Relaxed surfaces of V12O19 (P2)

Miller indices refer to the conventional cell with roughly a = 5.5 Å, b = 5.0 Å, c = 12.5 Å, beta = 100.1°. A slab's termination, or an adsorbate's site, needn't be the most stable one. Unless it was free, the lattice is the bulk crystal's, which may come from another functional.

A (001) slab (38 O and 24 V atoms, net moment 17.1 μB), relaxed in r2SCAN with the first 20 atoms held:
62
Lattice="7.3087 0 0 0.591 7.2848 0 0 0 27.1977" pbc="T T F"
O 6.578 0.635 12.425
O 1.881 1.775 12.438
O 3.219 4.278 12.425
O 5.831 5.417 12.438
V 5.004 3.593 12.844
V 1.645 7.235 12.844
V 1.356 3.583 12.888
V 5.305 7.226 12.888
O 4.511 1.842 13.599
O 6.874 3.242 13.599
O 1.152 5.485 13.599
O 3.515 6.885 13.599
V 6.39 1.485 14.31
V 3.031 5.128 14.31
V 2.726 1.492 14.353
V 6.676 5.135 14.353
O 0.841 0.816 14.759
O 2.188 3.326 14.773
O 4.791 4.458 14.759
O 6.138 6.969 14.773
O 4.038 3.532 7.292
O 2.5 0.168 8.845
V 4.533 3.283 8.764
O 6.411 3.807 8.849
O 1.661 5.015 8.833
O 5.071 1.441 8.903
V 0.855 3.335 9.251
V 1.338 6.779 9.288
V 4.83 7.008 9.277
O 2.842 2.851 9.801
O 4.387 5.101 9.784
O 6.76 6.504 9.818
O 0.445 1.481 9.852
V 2.354 1.163 10.608
V 5.978 1.188 10.593
V 6.25 4.723 10.602
V 2.645 4.753 10.582
O 4.148 0.477 11.108
O 0.784 4.116 11.097
O 2.145 6.633 11.09
O 5.538 2.983 11.167
O 7.24 4.553 16.031
O 3.286 0.945 16.108
O 5.904 2.098 16.101
O 2.542 5.736 16.09
V 1.412 0.295 16.589
V 5.119 0.295 16.616
V 1.685 3.969 16.605
V 5.448 3.984 16.595
O 1.249 2.223 17.346
O 3.632 3.62 17.38
O 5.223 5.872 17.414
O 7.59 7.229 17.397
V 3.205 1.762 17.91
V 6.678 1.964 17.946
V 3.286 5.584 17.921
O 6.349 3.749 18.349
O 1.506 4.894 18.295
O 2.392 0.069 18.353
O 4.938 1.297 18.365
V 7.023 5.579 18.434
O 6.815 6.092 19.906

A (001) slab (19 O and 12 V atoms, net moment 9 μB), relaxed in r2SCAN with the first 12 atoms held:
31
Lattice="4.9547 0 0 0 5.373 0 0 0 25.6473" pbc="T T F"
O 1.506 0.698 11.098
O 2.455 3.369 11.107
O 4.925 2.586 12.438
O 3.992 5.266 12.425
V 0.751 0.741 12.844
V 3.24 3.426 12.888
O 2.276 1.878 13.599
O 1.703 4.565 13.599
V 3.24 0.331 14.31
V 0.751 3.015 14.353
O 4.925 1.171 14.759
O 3.992 3.863 14.773
O 0.096 0.003 7.37
V 0.653 0.187 8.823
O 1.533 1.925 8.84
O 2.322 4.683 8.913
V 3.049 2.912 9.243
O 4.155 1.319 9.805
O 4.738 4.022 9.801
V 0.741 2.457 10.595
V 3.178 5.191 10.584
O 2.459 0.408 16.104
O 1.527 3.093 16.113
V 0.747 1.297 16.585
V 3.237 3.991 16.601
O 4.163 2.458 17.384
O 4.782 5.144 17.394
V 3.087 0.888 17.92
V 0.898 3.569 17.931
O 1.568 1.83 18.402
O 2.426 4.517 18.4

A (101) slab (57 O and 36 V atoms, net moment 28.3 μB), relaxed in r2SCAN with the first 35 atoms held:
93
Lattice="4.9547 0 0 0 14.4416 0 0 0 28.5006" pbc="T T F"
V 0.75 4.323 11.734
V 3.24 8.592 11.817
V 0.743 13.075 11.795
V 3.058 2.946 11.982
V 0.751 7.111 12.167
V 3.215 11.454 12.268
O 1.595 3.019 13.063
O 4.175 4.168 13.111
O 1.506 5.604 13.05
O 3.992 7.154 13.112
O 1.703 8.521 13.158
O 3.992 9.888 13.204
O 4.175 12.873 13.205
O 1.506 11.438 13.266
O 1.595 14.023 13.254
V 3.215 5.588 14.049
V 0.751 9.931 14.149
V 3.058 14.096 14.335
V 0.743 3.967 14.521
V 3.24 8.45 14.499
V 0.75 12.719 14.582
O 2.388 4.349 15.345
O 2.455 6.919 15.411
O 0.23 2.6 15.509
O 4.766 5.462 15.475
O 4.925 8.463 15.452
O 2.276 9.821 15.509
O 4.766 14.18 15.544
O 4.925 11.179 15.566
O 2.455 12.724 15.608
O 2.388 0.851 15.673
V 0.75 6.923 16.436
V 0.743 1.234 16.497
V 3.24 11.192 16.519
V 3.058 5.546 16.684
V 0.783 4.335 7.965
V 3.231 8.731 7.953
O 1.543 2.806 8.379
O 4.009 4.374 8.376
O 1.608 5.833 8.456
O 4.029 7.216 8.487
O 1.521 8.747 8.533
O 4.125 10.216 8.544
O 1.691 0.083 8.733
O 4.081 1.336 8.733
O 1.702 11.543 8.685
V 3.246 2.911 9.386
V 0.819 1.271 9.545
V 0.731 7.261 9.486
V 3.226 5.778 9.647
V 3.094 11.387 9.59
V 0.739 10.108 9.775
V 3.209 0.018 9.963
O 2.428 4.268 10.647
O 2.395 1.601 10.739
O 4.904 5.84 10.739
O 4.764 2.895 10.762
O 2.29 7.187 10.771
O 4.925 8.576 10.818
O 4.779 11.569 10.79
O 4.921 14.439 10.782
O 2.427 10.167 10.884
O 2.53 12.884 10.889
V 0.73 9.709 16.89
V 3.233 14.046 16.949
O 1.443 5.442 17.763
O 4.114 6.83 17.805
O 1.534 8.2 17.762
O 4.2 1.066 17.899
O 3.971 9.764 17.85
O 1.678 11.163 17.88
O 4.035 12.53 17.921
O 1.701 2.346 17.962
O 1.544 14.107 17.994
V 3.153 8.139 18.958
V 0.753 12.594 18.984
V 3.294 2.233 19.145
V 1.21 3.957 19.056
V 0.852 0.979 19.246
V 0.575 6.626 19.187
V 3.239 11.115 19.162
O 2.762 3.932 19.732
O 0.07 2.633 19.831
O 2.276 7.018 19.905
O 4.776 8.177 20.039
O 0.171 5.262 20.052
O 2.461 9.637 20.122
O 4.883 11.166 20.171
O 2.343 12.484 20.221
O 0.004 14.001 20.262
O 2.481 1.062 20.379
V 0.748 9.634 20.615
V 3.262 13.894 20.814

A (210) slab (95 O and 60 V atoms, net moment 43.9 μB), relaxed in r2SCAN with the first 57 atoms held:
155
Lattice="11.2723 0 0 -0.7703 12.7173 0 0 0 26.4804" pbc="T T F"
O 6.437 2.384 11.142
V 5.133 6.957 11.22
O 7.043 7.381 11.196
V -0.307 5.417 11.412
O 8.738 10.921 11.352
V 8.366 3.146 11.534
O 10.282 3.646 11.536
O 0.584 7.319 11.631
V 3.059 1.811 11.663
O 4.49 8.648 11.81
O 3.803 3.605 11.974
V 5.396 10.77 12.121
O 7.712 4.911 12.16
O 5.944 12.441 12.243
O 9.299 8.587 12.273
V -0.045 9.079 12.306
O 10.794 1.265 12.409
V 8.582 6.781 12.396
O 1.259 4.874 12.608
V 3.141 5.327 12.593
V 0.518 3.031 12.672
O 1.837 9.846 12.658
O 4.483 1.278 12.831
V 6.36 1.34 12.85
O 5.034 6.004 12.941
O 6.958 9.825 12.946
O 8.24 2.163 13.218
O 10.167 5.974 13.212
V 8.983 10.317 13.154
V 3.4 8.965 13.432
O -0.535 10.754 13.369
O 2.081 2.121 13.489
O 2.687 7.118 13.543
V 0.777 6.693 13.567
O 4.382 10.657 13.699
V 6.61 5.153 13.759
V 4.01 2.882 13.881
O 5.926 3.382 13.883
V 9.976 1.547 14.01
O 7.501 7.055 13.978
O 0.134 8.384 14.157
O 10.72 3.341 14.321
O 3.356 4.647 14.507
V 1.04 10.507 14.468
O 4.943 8.323 14.619
O 1.589 12.177 14.59
V 4.227 6.517 14.743
V 6.871 8.815 14.652
O 6.439 1.002 14.756
V 10.057 5.064 14.94
V 7.435 2.767 15.019
O 8.175 4.61 14.955
O 8.754 9.582 15.005
O 0.127 1.014 15.178
V 2.004 1.076 15.197
O 0.678 5.74 15.287
O 2.602 9.562 15.293
O 1.305 4.321 7.202
O 6.71 9.479 7.264
O 8.427 2.499 7.553
O 10.071 5.41 7.737
V 8.646 9.987 7.695
O 4.706 0.413 7.76
V 0.75 5.724 7.935
O 2.332 1.95 7.986
O 10.439 10.363 8.095
V 9.491 3.713 8.219
V 4.002 1.909 8.305
O 2.485 6.542 8.286
O 7.632 6.372 8.395
V 6.673 7.961 8.433
O 4.489 10.72 8.473
O 5.675 2.85 8.616
O 0.071 7.669 8.639
V 6.311 10.721 8.569
O 7.962 11.475 8.711
V 9.486 6.953 8.823
V 0.678 9.556 8.839
O 10.917 2.843 8.915
V 1.499 3.374 8.963
O 1.75 11.345 9.036
V 7.417 2.273 9.141
V 3.968 5.723 9.1
O 3.39 3.932 9.217
O 5 7.616 9.237
O 8.427 8.671 9.159
V 3.354 12.035 9.182
O 8.286 3.986 9.65
O 11.085 0.1 9.817
O 0.809 5.208 9.771
O 2.358 8.905 9.813
V 9.737 11.236 9.802
V 1.636 7.114 10.007
V 4.274 9.37 9.988
O 3.958 1.175 10.067
O 5.595 5.187 10.228
V 7.47 5.653 10.212
O 6.206 10.084 10.321
O 8.823 1.653 10.363
V 4.929 3.272 10.391
V 10.732 1.742 10.562
O 9.404 6.301 10.575
O -0.088 10.088 10.595
O 1.405 2.403 10.81
O 3.25 6.293 10.85
V 1.893 10.554 10.869
O 3.771 11.139 10.914
V 7.786 9.203 11.127
V 4.618 10.056 15.469
O 3.877 1.855 15.578
O 5.801 5.712 15.612
V 10.297 8.7 15.713
O 6.406 10.476 15.727
O 8.998 1.887 15.785
V 7.711 6.38 15.908
O 9.638 6.817 15.995
V 2.193 4.861 16.102
O -0.021 10.714 16.137
O 1.555 3.127 16.245
V 10.915 2.665 16.274
O 3.125 6.809 16.335
V 5.637 1.26 16.383
O 7.085 8.11 16.512
O 6.318 3.087 16.658
V -0.636 12.583 16.814
O 10.251 4.376 16.871
O 0.527 7.984 17.034
V 7.929 10.161 16.992
O 1.92 0.711 17.091
O 8.714 11.934 17.061
V 2.542 8.599 17.157
V 3.088 2.291 17.339
O 4.347 9.225 17.26
O 3.738 4.31 17.412
V -0.237 6.167 17.394
V 8.796 0.975 17.493
V 5.683 4.836 17.462
O 7.576 5.408 17.579
O 9.575 9.433 17.609
O 6.965 0.708 17.71
O 10.679 1.47 17.721
V 0.126 9.689 17.709
O 1.459 5.456 17.785
V 5.79 8.335 17.902
O 4.651 1.722 18.113
V 3.239 6.225 18.141
O 5.165 6.613 18.224
O 1.683 10.069 18.239
V 8.941 4.5 18.298
O 6.979 9.834 18.358
V 6.429 2.534 18.481
O 8.369 2.736 18.565
O 10.12 5.973 18.819
O 2.706 7.623 18.906
O 5.909 3.993 19.224

A (211) slab (95 O and 60 V atoms, net moment 46.1 μB), relaxed in r2SCAN with the first 62 atoms held:
155
Lattice="11.2723 0 0 3.5853 13.1916 0 0 0 26.6089" pbc="T T F"
V 7.415 2.125 11.18
O 7.606 6.623 11.182
V 1.449 3.462 11.291
O 10.549 10.532 11.327
O 3.365 3.953 11.382
O 14.656 13.16 11.379
V 4.049 5.718 11.574
O 4.397 10.461 11.606
V 9.489 7.268 11.66
O 11.399 7.69 11.712
O 3.878 1.456 11.817
O 8.159 3.835 11.805
V 12.111 9.528 11.931
V 6.422 10.908 11.898
O 4.94 7.551 12.129
O 8.838 1.393 12.234
O 12.067 5.087 12.22
O 8.176 11.3 12.188
V 10.716 1.451 12.265
V 4.874 3.147 12.39
O 8.846 8.827 12.541
O 13.094 11.146 12.495
O 5.614 4.971 12.655
V 7.496 5.42 12.721
O 1.324 2.195 12.773
V 12.938 6.886 12.786
O 6.437 2.105 13.032
O 2.382 8.685 12.985
V 4.31 9.163 13.105
O 9.39 6.024 13.183
V 9.752 10.86 13.225
V 3.059 1.448 13.443
O 3.25 5.946 13.445
V 8.366 2.785 13.553
O 10.282 3.276 13.644
O 6.193 9.855 13.589
O 10.3 12.483 13.642
V 10.966 5.041 13.837
V 5.133 6.591 13.922
O 11.314 9.784 13.869
O 7.043 7.013 13.974
O 10.794 0.779 14.079
O 3.803 3.158 14.068
V 7.756 8.851 14.194
V 13.339 10.23 14.161
O 11.857 6.874 14.391
O 4.483 0.716 14.497
V 6.36 0.774 14.527
O 7.712 4.41 14.483
O 3.821 10.623 14.45
V 11.791 2.47 14.653
O 4.49 8.15 14.804
O 8.738 10.469 14.757
O 1.259 4.294 14.917
O 8.24 1.518 15.035
V 3.141 4.743 14.984
V 8.582 6.209 15.048
O 9.299 8.008 15.248
O 2.081 1.428 15.295
O 5.034 5.347 15.446
V 11.227 8.486 15.368
V 5.396 10.183 15.487
O 1.799 3.8 7.07
O 5.139 5.268 7.433
V 3.057 4.896 7.871
O 3.169 6.823 7.908
V 5.133 6.883 8.224
O 11.081 10.51 8.173
O 10.454 3.492 8.429
V 12.128 3.303 8.487
O 6.881 7.433 8.573
O 4.054 3.568 8.697
V 13.018 10.969 8.66
O 11.984 7.253 8.833
V 5.906 4.257 9
V 11.016 8.801 9.047
O 7.751 4.68 9.103
O 3.559 11.12 9.089
O 4.321 0.85 9.244
V 8.33 6.452 9.364
V 2.6 7.827 9.393
O 4.492 8.501 9.408
O 1.482 4.719 9.505
O 8.192 2.041 9.709
V 10.664 11.464 9.706
O 8.867 11.596 9.705
O 1.911 2.288 9.776
O 9.37 8.295 9.812
V 5.09 10.359 9.787
O 5.135 5.867 9.914
O 12.791 9.406 9.894
V 3.823 2.311 9.971
V 9.334 3.727 10.044
O 12.304 12.162 9.983
O 9.97 5.687 10.278
V 11.82 6.157 10.398
O 6.119 12.063 10.421
O 5.721 2.977 10.526
V 6.029 7.635 10.5
O 6.756 9.477 10.57
V 7.749 12.815 10.643
O 2.48 6.75 10.919
V 8.667 9.865 10.851
O 10.777 2.912 11.019
V 14.09 11.575 10.984
V 9.976 0.73 15.719
O 13.081 9.08 15.715
O 10.149 5.261 15.775
V 3.988 2.122 15.858
O 6.127 11.824 15.95
O 5.91 2.531 15.952
V 6.555 4.315 16.092
V 8.076 12.392 16.094
V 12.036 5.866 16.179
O 6.829 9.041 16.154
O 10.673 2.467 16.335
O 2.727 6.267 16.343
V 3.265 8.161 16.379
O 10.093 13.141 16.393
V 8.756 9.501 16.518
O 7.456 6.194 16.676
O 10.738 9.867 16.744
V 1.865 0.25 16.791
O 3.339 3.696 16.756
V 7.537 1.794 16.862
O 3.63 13.111 16.889
O 4.313 9.749 16.968
O 3.813 0.637 17.086
O 11.395 7.457 17.124
O 8.136 3.576 17.292
O 8.675 11.189 17.417
V 10.548 11.64 17.444
O 8.986 0.798 17.518
V 10.092 4.047 17.451
O 11.951 4.6 17.646
V 4.114 5.386 17.602
O 4.779 7.246 17.679
V 6.756 7.781 17.81
O 5.807 4.591 17.859
V 10.761 1.555 18.022
O 1.462 1.732 18.13
O 8.606 8.333 18.051
V 2.032 3.538 18.187
V 12.004 9.227 18.236
V 7.549 5.318 18.365
O 2.475 8.665 18.427
V 10.033 7.331 18.491
O 11.929 10.993 18.485
O 9.486 5.581 18.558
V 4.346 8.873 18.57
O 10.282 2.861 19.019
O 3.21 4.877 18.958
O 5.9 9.132 19.138
O 6.984 6.545 19.365
O 11.092 8.461 19.518

A (10-1) slab (57 O and 36 V atoms, net moment 25 μB), relaxed in r2SCAN with the first 48 atoms held:
93
Lattice="4.9547 0 0 0 13.1843 0 0 0 31.127" pbc="T T F"
O 2.388 1.343 11.546
V 0.75 9.284 11.831
O 1.595 11.146 11.829
O 3.992 4.901 11.981
V 3.24 6.833 12.099
O 4.766 2.03 12.43
O 2.455 8.556 12.553
V 3.058 10.426 12.639
O 1.703 5.827 12.988
V 3.058 1.227 13.338
O 2.455 3.097 13.424
O 4.766 9.623 13.547
V 3.24 4.82 13.878
O 3.992 6.752 13.995
O 1.595 0.507 14.147
V 0.75 2.369 14.146
O 2.388 10.31 14.431
V 3.215 8.517 14.456
O 4.925 4.15 14.555
V 0.751 6.108 14.689
O 4.175 1.278 15.001
O 1.506 7.795 15.145
V 0.743 9.991 15.281
O 2.276 5.061 15.563
O 0.23 11.653 15.563
V 0.743 0.131 15.846
O 1.506 2.328 15.982
O 4.175 8.844 16.126
V 0.751 4.014 16.438
O 4.925 5.972 16.572
V 3.215 1.605 16.671
O 2.388 12.996 16.696
V 0.75 7.753 16.981
O 1.595 9.615 16.98
O 3.992 3.37 17.132
V 3.24 5.302 17.249
O 4.766 0.499 17.58
O 2.455 7.025 17.703
V 3.058 8.895 17.789
O 1.703 4.296 18.139
V 3.058 12.88 18.488
O 2.455 1.566 18.574
O 4.766 8.092 18.697
V 3.24 3.289 19.028
O 3.992 5.221 19.146
V 0.75 0.838 19.296
O 1.595 12.161 19.298
O 2.388 8.779 19.581
O 4.763 3.521 7.48
O 2.377 4.686 8.2
V 3.165 2.943 8.353
O 3.868 8.183 8.658
V 0.819 3.834 8.839
V 3.227 6.301 8.815
O 2.182 11.37 8.886
O 1.622 2.088 8.965
O 4.943 5.653 9.323
V 3.14 9.838 9.385
V 0.554 7.592 9.543
O 4.196 2.827 9.882
O 1.392 9.311 9.958
V 0.875 11.437 10.107
O 0.303 13.178 10.317
O 2.225 6.635 10.383
V 0.731 1.606 10.693
O 1.478 3.873 10.782
O 4.175 10.379 10.857
V 0.745 5.54 11.284
O 4.926 7.501 11.414
V 3.191 3.144 11.561
V 3.186 6.973 19.573
O 4.903 2.627 19.723
V 0.71 4.528 19.841
O 4.229 12.872 20.245
O 1.446 6.248 20.332
V 0.789 8.299 20.45
O 2.232 3.527 20.739
O 0.302 10.099 20.801
V 0.848 11.687 20.94
O 1.488 0.962 21.082
O 4.156 7.227 21.271
V 3.142 0.291 21.663
V 0.767 2.56 21.838
O 4.892 4.4 21.772
O 2.157 11.925 22.105
O 1.638 7.975 22.194
O 4.02 1.856 22.35
V 0.792 6.191 22.287
V 3.179 3.679 22.417
V 3.142 7.116 22.819
O 2.376 5.387 22.903
O 1.637 2.734 23.262
O 4.766 6.526 23.651

A (210) slab (95 O and 60 V atoms, net moment 41 μB), relaxed in r2SCAN with the first 57 atoms held:
155
Lattice="11.2723 0 0 -0.7703 12.7173 0 0 0 26.1472" pbc="T T F"
O 1.324 2.427 11.034
O 3.25 6.237 11.028
V 2.067 10.581 10.971
V 7.756 9.229 11.249
O 3.821 11.018 11.186
O 6.437 2.384 11.306
V 5.133 6.957 11.383
O 7.043 7.381 11.36
O 8.738 10.921 11.515
V -0.307 5.417 11.575
V 8.366 3.146 11.697
O 10.282 3.646 11.7
V 3.059 1.811 11.827
O 0.584 7.319 11.795
O 4.49 8.648 11.974
O 3.803 3.605 12.137
O 7.712 4.911 12.323
V 5.396 10.77 12.285
O 9.299 8.587 12.436
O 5.944 12.441 12.406
V -0.045 9.079 12.469
O 10.794 1.265 12.572
V 8.582 6.781 12.559
V 0.518 3.031 12.835
O 1.259 4.874 12.771
V 3.141 5.327 12.757
O 1.837 9.846 12.822
O 4.483 1.278 12.994
V 6.36 1.34 13.014
O 5.034 6.004 13.104
O 6.958 9.825 13.11
V 8.983 10.317 13.317
O 8.24 2.163 13.381
O 10.167 5.974 13.375
O -0.535 10.754 13.533
V 3.4 8.965 13.596
O 2.081 2.121 13.653
V 0.777 6.693 13.73
O 2.687 7.118 13.706
V 6.61 5.153 13.922
O 4.382 10.657 13.862
V 4.01 2.882 14.044
O 5.926 3.382 14.047
O 7.501 7.055 14.142
V 9.976 1.547 14.173
O 0.134 8.384 14.321
O 10.72 3.341 14.484
V 1.04 10.507 14.631
O 3.356 4.647 14.67
O 4.943 8.323 14.783
V 6.871 8.815 14.816
O 1.589 12.177 14.753
O 6.439 1.002 14.919
V 4.227 6.517 14.906
O 8.175 4.61 15.118
V 10.057 5.064 15.104
O 8.754 9.582 15.169
O 1.92 9.806 7.285
O 4.204 0.007 7.412
O 1.301 4.321 7.405
O 5.022 5.957 7.551
O 6.81 9.152 7.559
O 8.433 2.497 7.759
O 10.037 5.36 7.939
V 6.192 7.393 7.991
V 2.875 11.092 7.953
V 0.727 5.726 8.126
V 8.636 9.649 8.083
O 2.389 1.945 8.22
O 10.4 10.369 8.259
V 3.978 1.444 8.449
V 9.499 3.661 8.407
O 2.443 6.538 8.526
O 4.46 10.393 8.454
O 7.638 6.505 8.633
O 5.594 2.419 8.711
O 0.056 7.619 8.688
V 6.36 10.631 8.723
V 0.731 9.576 8.785
O 8.091 11.326 8.822
V 4.105 5.774 8.995
V 9.528 6.97 8.997
O 10.944 2.824 9.092
V 1.555 3.407 9.163
O 1.704 11.386 9.267
V 7.356 2.252 9.377
O 3.418 4.057 9.39
O 4.932 7.641 9.454
O 8.776 8.727 9.604
O 8.25 3.977 9.798
O 11.113 0.075 10.031
O 0.799 5.196 9.957
O 2.298 8.876 10.029
V 9.809 11.202 9.969
V 1.696 7.083 10.204
V 4.264 9.356 10.155
O 3.943 1.349 10.284
O 5.577 5.172 10.316
V 7.462 5.662 10.4
O 8.817 1.648 10.524
V 4.838 3.231 10.465
O 6.182 10.096 10.49
V 10.722 1.727 10.734
O 0.026 10.06 10.741
O 9.402 6.29 10.75
V 7.396 2.788 15.168
V 2.091 1.095 15.331
O 0.115 0.875 15.395
O 0.66 5.671 15.458
O 2.603 9.568 15.5
V 4.683 10.067 15.643
O 5.828 5.712 15.727
O 3.945 1.877 15.764
O 8.987 1.842 15.931
V 10.314 8.687 15.914
O 6.408 10.473 16.003
V 7.74 6.379 16.051
O 9.637 6.792 16.11
V 2.208 4.856 16.278
V 10.94 2.596 16.438
V 5.663 1.363 16.539
O 1.589 3.036 16.502
O 0.114 10.65 16.459
O 3.132 6.786 16.607
O 7.021 8.081 16.689
O 6.427 3.175 16.927
O 0.586 7.904 16.966
V -0.497 12.494 17
O 10.153 4.278 17.082
V 2.494 8.558 17.073
V 7.959 9.925 17.099
O 8.892 11.746 17.2
O 2.017 0.637 17.317
V 8.919 0.652 17.372
V -0.145 6.081 17.427
O 4.345 9.152 17.367
V 3.135 2.186 17.541
V 5.699 4.984 17.521
O 3.801 4.254 17.556
O 7.578 5.542 17.762
O 9.578 9.178 17.8
O 7.181 0.763 17.871
O 10.575 1.357 17.891
V 0.121 9.479 17.952
O 1.487 5.466 18.124
V 5.812 8.335 18.103
V 3.311 5.91 18.339
O 4.757 1.795 18.378
V 8.996 4.679 18.523
O 5.12 6.627 18.598
O 1.898 9.269 18.578
V 6.606 2.411 18.675
O 6.802 9.519 18.776
O 10.055 5.986 19.005
O 8.092 3.339 19.315
